Monoclinic BeCuInSe3 from first principles

This crystal was derived from BeCuGaSe3 (Cm; itself a constructed crystal) by replacing Ga by In.

We optimised the atoms and lattice with plane-wave r2SCAN in VASP, keeping the symmetry. We then ran the hybrid HSE06 (VASP) on the result.

Computing times, on virtual CPUs of a shared Intel Xeon server
Method | k-points | One run
r2SCAN (VASP) | 8×8×6 | 3.7 min on 8 CPUs
r2SCAN+D4 (VASP) | 8×8×6 | 13 min on 2 CPUs
MVS (VASP) | 8×8×6 | 61 min on 2 CPUs
PBE0 (VASP) | 4×4×3 | 5.1 min on 8 CPUs
HSE06 (VASP) | 4×4×3 | 4.5 min on 8 CPUs
One run is the wall time to compute the 6-atom cell from scratch, at fixed geometry with those k-points, plus any analysis of its bands, orbitals and charges, which differs between methods.

The thermal expansion is from quasi-harmonic theory to first order, for the perfect crystal. Against 74 measured crystals, r2SCAN's mean coefficient was typically 10% off, and one time in ten 30% or more. PBEsol's was no worse, at 9% and 21%. The phonons were computed in supercells, with k-meshes of their own. The learned potential's expansion is only a rough guide: typically 10% off PBEsol's, and at times a third or more.

data_BeCuInSe3
_symmetry_space_group_name_H-M 'Cm'
_symmetry_Int_Tables_number 8
_cell_length_a 13.073
_cell_length_b 3.951
_cell_length_c 5.626
_cell_angle_alpha 90
_cell_angle_beta 115.34
_cell_angle_gamma 90
loop_
_atom_site_label
_atom_site_fract_x
_atom_site_fract_y
_atom_site_fract_z
Be1 0.343 0 0.3515
Cu1 0.997 0 0.995
In1 0.6716 0 0.6868
Se1 0.1772 0 0.3876
Se2 0.4865 0 0.7436
Se3 0.8475 0 0.141

Band gap (eV): r2SCAN gives 0.68, HSE06 gives 1.43
Formation energy (eV/atom): r2SCAN gives −0.649
Volume per atom (Å³): r2SCAN gives 21.89
Mean linear thermal expansion coefficient at 300 K (10⁻⁶/K): r2SCAN gives 8.52

In r2SCAN the gap is direct; the valence edge is mainly Cu d and Se p; the conduction edge is mainly Se s, In s and Se p. PBE0 typically makes a semiconductor's gap 0.5 eV too wide. The hybrid PBE0 in the program VASP disagrees on the band gap, giving 2.07 eV. Local-orbital LDA in the program GPAW disagrees on the band gap, giving 0.11 eV.

At 0 K, r2SCAN finds no imaginary vibration at the zone centre.